Relaxed structures: P63/mmc WSe2(0001) on R-3c AlF3(10-11)

9 cells of WSe2(0001) on 4 of AlF3(10-11), with [2-1-10] along [1-210]; the film is strained by +2.3% and −3.1% in the plane and +0.6% along its normal. The learned potential PET-MAD placed the film on the substrate, for up to three pairs of terminations. DFT then relaxed up to 6 Å on each side of the interface, with the rest of the substrate held and the rest of the film rigid, and the same atoms of each slab alone.

The interface (40 Al, 120 F, 72 Se and 36 W atoms), relaxed in r2SCAN+rVV10:
268
Lattice="-9.5902 0 0 4.7951 -8.7683 0 0 0 60.48" pbc="T T F"
F 4.537 -8.569 7.033
F 2.139 -4.184 7.033
F 0.054 -7.799 7.121
F -2.343 -3.415 7.121
F 2.534 -7.51 8.311
F 0.136 -3.125 8.311
Al 4.347 -7.992 8.548
Al 1.949 -3.608 8.548
Al 0.701 -7.998 8.603
Al -1.697 -3.613 8.603
F -3.57 -8.697 9.129
F -4.673 -6.446 9.128
F -5.967 -4.313 9.129
F -7.07 -2.062 9.128
F -0.985 -5.078 9.16
F -3.382 -0.694 9.16
F -0.943 -8.672 9.568
F -3.341 -4.287 9.568
F 0.656 -6.737 9.762
F -1.741 -2.353 9.762
F 1.376 -4.39 10.029
F -1.022 -0.006 10.029
Al -4.825 -5.073 10.297
Al -7.223 -0.689 10.297
Al 0.009 -5.33 10.665
Al -2.388 -0.946 10.665
F -6.228 -6.112 11.081
F -8.625 -1.727 11.081
F -1.385 -6.222 11.182
F -3.782 -1.838 11.182
F -2.855 -8.195 11.487
F 1.879 -8.225 11.519
F -5.253 -3.811 11.487
F -0.518 -3.841 11.519
F -3.789 -5.882 11.637
F -6.187 -1.498 11.637
F 0.952 -5.881 12.033
F -1.446 -1.497 12.033
Al -2.43 -6.778 12.491
Al 2.428 -6.775 12.493
Al -4.828 -2.394 12.491
Al 0.031 -2.391 12.493
F -0.957 -7.682 13.085
F 3.839 -7.682 13.085
F -3.354 -3.298 13.085
F 1.441 -3.298 13.085
F -1.913 -5.357 13.483
F 2.882 -5.357 13.483
F -4.311 -0.973 13.483
F 0.484 -0.973 13.483
F -3.354 -7.417 13.881
F 1.441 -7.417 13.881
F -5.752 -3.033 13.881
F -0.957 -3.033 13.881
Al -4.795 -8.318 14.468
Al 0 -8.318 14.468
Al -7.193 -3.933 14.468
Al -2.398 -3.933 14.468
F -3.839 -4.834 15.055
F 0.956 -4.834 15.055
F -6.236 -0.45 15.055
F -1.441 -0.45 15.055
F -5.28 -6.894 15.453
F -0.485 -6.894 15.453
F -7.677 -2.51 15.453
F -2.882 -2.51 15.453
F -6.236 -4.569 15.851
F -1.441 -4.569 15.851
F -8.634 -0.185 15.851
F -3.839 -0.185 15.851
Al -4.795 -5.47 16.438
Al 0 -5.47 16.438
Al -7.193 -1.086 16.438
Al -2.398 -1.086 16.438
F -3.354 -6.371 17.025
F 1.441 -6.371 17.025
F -5.752 -1.986 17.025
F -0.957 -1.986 17.025
F -1.913 -8.43 17.423
F 2.882 -8.43 17.423
F -4.311 -4.046 17.423
F 0.484 -4.046 17.423
F -5.752 -6.106 17.822
F -0.957 -6.106 17.822
F -8.149 -1.722 17.822
F -3.354 -1.722 17.822
Al -2.398 -7.006 18.409
Al 2.398 -7.006 18.409
Al -4.795 -2.622 18.409
Al 0 -2.622 18.409
F -3.839 -7.907 18.995
F 0.956 -7.907 18.995
F -6.236 -3.523 18.995
F -1.441 -3.523 18.995
F -2.882 -5.583 19.394
F 1.913 -5.583 19.394
F -5.28 -1.198 19.394
F -0.485 -1.198 19.394
F -1.441 -7.642 19.792
F 3.354 -7.642 19.792
F -3.839 -3.258 19.792
F 0.956 -3.258 19.792
Al -4.795 -8.543 20.379
Al 0 -8.543 20.379
Al -7.193 -4.159 20.379
Al -2.398 -4.159 20.379
F -5.752 -5.06 20.966
F -0.956 -5.06 20.966
F -8.149 -0.675 20.966
F -3.354 -0.675 20.966
F -4.311 -7.119 21.364
F 0.484 -7.119 21.364
F -6.708 -2.735 21.364
F -1.913 -2.735 21.364
F -3.34 -4.803 21.769
F 1.427 -4.79 21.767
F -5.744 -0.417 21.763
F -0.96 -0.401 21.77
Al -4.787 -5.698 22.34
Al -7.187 -1.315 22.339
Al -0.01 -5.7 22.367
Al -2.399 -1.301 22.369
F 3.343 -6.568 22.902
F 0.937 -2.188 22.872
F -1.433 -6.603 23.033
F -3.841 -2.184 23.006
F -2.875 -8.658 23.303
F -5.274 -4.261 23.287
F -0.519 -4.26 23.326
F 1.917 -8.634 23.363
F -3.831 -6.31 23.745
F 0.97 -6.319 23.747
F -1.418 -1.949 23.739
F -6.247 -1.942 23.753
Al 2.446 -7.166 24.327
Al -4.845 -2.899 24.344
Al 0.052 -2.826 24.282
Al -2.465 -7.295 24.376
F 1.505 -3.749 24.71
F 3.887 -8.065 24.831
F -3.314 -3.757 24.869
F -0.959 -8.16 24.968
F 2.965 -5.799 25.343
F 0.592 -1.478 25.31
F -4.34 -1.526 25.435
F -1.961 -5.913 25.474
F -3.394 -7.999 25.671
F 1.521 -7.841 25.738
F -5.718 -3.618 25.685
F -0.834 -3.528 25.714
Al -2.268 -4.345 26.115
Al 0.155 -8.762 26.15
Al 2.217 -4.354 26.229
Al -0.211 -0.154 26.237
F -1.608 -1.099 26.478
F 0.971 -5.378 26.726
F -7.514 -3.066 27.271
F -3.008 -4.274 27.548
F -0.453 -8.747 27.643
F -4.896 -8.056 27.634
Se -3.084 -7.141 30.275
Se 0.111 -7.131 30.294
Se 3.299 -7.135 30.288
Se -4.695 -4.223 30.29
Se -1.476 -4.222 30.294
Se 1.706 -4.227 30.296
Se -6.293 -1.304 30.29
Se -3.09 -1.296 30.281
Se 0.112 -1.302 30.281
W -4.686 -8.134 31.944
W -1.49 -8.136 31.952
W 1.706 -8.134 31.956
W -6.287 -5.214 31.966
W -3.087 -5.213 31.952
W 0.112 -5.213 31.97
W -7.885 -2.294 31.959
W -4.688 -2.29 31.954
W -1.489 -2.288 31.953
Se -3.089 -7.143 33.618
Se 0.107 -7.148 33.629
Se 3.309 -7.148 33.625
Se -4.682 -4.219 33.626
Se -1.493 -4.216 33.627
Se 1.709 -4.218 33.638
Se -6.285 -1.296 33.625
Se -3.088 -1.297 33.622
Se 0.107 -1.292 33.621
Se -4.669 -6.043 36.999
Se -1.473 -6.043 36.999
Se 1.724 -6.043 36.999
Se -6.268 -3.12 36.999
Se -3.071 -3.12 36.999
Se 0.126 -3.12 36.999
Se -7.866 -0.197 36.999
Se -4.669 -0.197 36.999
Se -1.473 -0.197 36.999
W -4.669 -7.972 38.672
W -1.473 -7.972 38.672
W 1.724 -7.972 38.672
W -6.268 -5.05 38.672
W -3.071 -5.05 38.672
W 0.126 -5.05 38.672
W -7.866 -2.127 38.672
W -4.669 -2.127 38.672
W -1.473 -2.127 38.672
Se -4.67 -6.043 40.344
Se -1.473 -6.043 40.344
Se 1.724 -6.043 40.344
Se -6.268 -3.12 40.344
Se -3.072 -3.12 40.344
Se 0.125 -3.12 40.344
Se -7.867 -0.197 40.344
Se -4.67 -0.197 40.344
Se -1.473 -0.197 40.344
Se -4.677 -7.974 43.585
Se -1.48 -7.974 43.585
Se 1.716 -7.974 43.585
Se -6.276 -5.051 43.585
Se -3.079 -5.051 43.585
Se 0.118 -5.051 43.585
Se -7.874 -2.128 43.585
Se -4.677 -2.128 43.585
Se -1.48 -2.128 43.585
W -4.678 -6.044 45.256
W -1.481 -6.044 45.256
W 1.716 -6.044 45.256
W -6.276 -3.121 45.256
W -3.079 -3.121 45.256
W 0.118 -3.121 45.256
W -7.874 -0.198 45.256
W -4.678 -0.198 45.256
W -1.481 -0.198 45.256
Se -4.676 -7.973 46.927
Se -1.48 -7.973 46.927
Se 1.717 -7.973 46.927
Se -6.275 -5.051 46.927
Se -3.078 -5.051 46.927
Se 0.119 -5.051 46.927
Se -7.873 -2.128 46.927
Se -4.676 -2.128 46.927
Se -1.48 -2.128 46.927
Se -4.669 -6.076 50.248
Se -1.473 -6.076 50.248
Se 1.724 -6.076 50.248
Se -6.268 -3.153 50.248
Se -3.071 -3.153 50.248
Se 0.126 -3.153 50.248
Se -7.866 -0.231 50.248
Se -4.669 -0.231 50.248
Se -1.473 -0.231 50.248
W -4.67 -8.006 51.915
W -1.473 -8.006 51.915
W 1.724 -8.006 51.915
W -6.268 -5.083 51.915
W -3.071 -5.083 51.915
W 0.125 -5.083 51.915
W -7.867 -2.161 51.915
W -4.67 -2.161 51.915
W -1.473 -2.161 51.915
Se -4.668 -6.074 53.585
Se -1.471 -6.074 53.585
Se 1.726 -6.074 53.585
Se -6.266 -3.151 53.585
Se -3.069 -3.151 53.585
Se 0.127 -3.151 53.585
Se -7.864 -0.229 53.585
Se -4.668 -0.229 53.585
Se -1.471 -0.229 53.585

The strained slab of P63/mmc WSe2(0001) alone (72 Se and 36 W atoms), relaxed in r2SCAN+rVV10:
108
Lattice="-9.5902 0 0 4.7951 -8.7683 0 0 0 38.4" pbc="T T F"
Se -3.044 -7.113 7.581
Se 0.153 -7.113 7.581
Se 3.349 -7.113 7.581
Se -4.642 -4.191 7.581
Se -1.446 -4.191 7.581
Se 1.751 -4.191 7.581
Se -6.241 -1.268 7.581
Se -3.044 -1.268 7.581
Se 0.153 -1.268 7.581
W -4.642 -8.107 9.25
W -1.445 -8.107 9.25
W 1.751 -8.107 9.25
W -6.24 -5.184 9.25
W -3.044 -5.184 9.25
W 0.153 -5.184 9.25
W -7.839 -2.261 9.25
W -4.642 -2.261 9.25
W -1.445 -2.261 9.25
Se -3.044 -7.114 10.917
Se 0.153 -7.114 10.918
Se 3.35 -7.114 10.918
Se -4.642 -4.191 10.918
Se -1.445 -4.191 10.917
Se 1.751 -4.191 10.918
Se -6.24 -1.268 10.917
Se -3.044 -1.268 10.918
Se 0.153 -1.268 10.918
Se -4.639 -6.095 14.185
Se -1.443 -6.095 14.185
Se 1.754 -6.095 14.185
Se -6.238 -3.172 14.185
Se -3.041 -3.172 14.185
Se 0.156 -3.172 14.185
Se -7.836 -0.249 14.185
Se -4.64 -0.249 14.185
Se -1.443 -0.249 14.185
W -4.639 -8.025 15.857
W -1.443 -8.025 15.857
W 1.754 -8.025 15.857
W -6.238 -5.102 15.857
W -3.041 -5.102 15.857
W 0.156 -5.102 15.857
W -7.836 -2.179 15.857
W -4.639 -2.179 15.857
W -1.443 -2.179 15.857
Se -4.64 -6.095 17.53
Se -1.443 -6.095 17.53
Se 1.753 -6.095 17.53
Se -6.238 -3.172 17.53
Se -3.042 -3.172 17.53
Se 0.155 -3.172 17.53
Se -7.837 -0.25 17.53
Se -4.64 -0.25 17.53
Se -1.443 -0.25 17.53
Se -4.647 -8.026 20.771
Se -1.45 -8.026 20.771
Se 1.746 -8.026 20.771
Se -6.246 -5.103 20.771
Se -3.049 -5.103 20.771
Se 0.148 -5.103 20.771
Se -7.844 -2.181 20.771
Se -4.647 -2.181 20.771
Se -1.451 -2.181 20.771
W -4.648 -6.096 22.442
W -1.451 -6.096 22.442
W 1.746 -6.096 22.442
W -6.246 -3.174 22.442
W -3.049 -3.174 22.442
W 0.148 -3.174 22.442
W -7.844 -0.251 22.442
W -4.648 -0.251 22.442
W -1.451 -0.251 22.442
Se -4.646 -8.026 24.113
Se -1.45 -8.026 24.113
Se 1.747 -8.026 24.113
Se -6.245 -5.103 24.113
Se -3.048 -5.103 24.113
Se 0.149 -5.103 24.113
Se -7.843 -2.18 24.113
Se -4.646 -2.18 24.113
Se -1.45 -2.18 24.113
Se -4.639 -6.128 27.434
Se -1.443 -6.128 27.434
Se 1.754 -6.128 27.434
Se -6.238 -3.206 27.434
Se -3.041 -3.206 27.434
Se 0.156 -3.206 27.434
Se -7.836 -0.283 27.434
Se -4.639 -0.283 27.434
Se -1.443 -0.283 27.434
W -4.64 -8.059 29.101
W -1.443 -8.059 29.101
W 1.754 -8.059 29.101
W -6.238 -5.136 29.101
W -3.042 -5.136 29.101
W 0.155 -5.136 29.101
W -7.837 -2.213 29.101
W -4.64 -2.213 29.101
W -1.443 -2.213 29.101
Se -4.638 -6.127 30.771
Se -1.441 -6.127 30.771
Se 1.756 -6.127 30.771
Se -6.236 -3.204 30.771
Se -3.039 -3.204 30.771
Se 0.157 -3.204 30.771
Se -7.835 -0.281 30.771
Se -4.638 -0.281 30.771
Se -1.441 -0.281 30.771
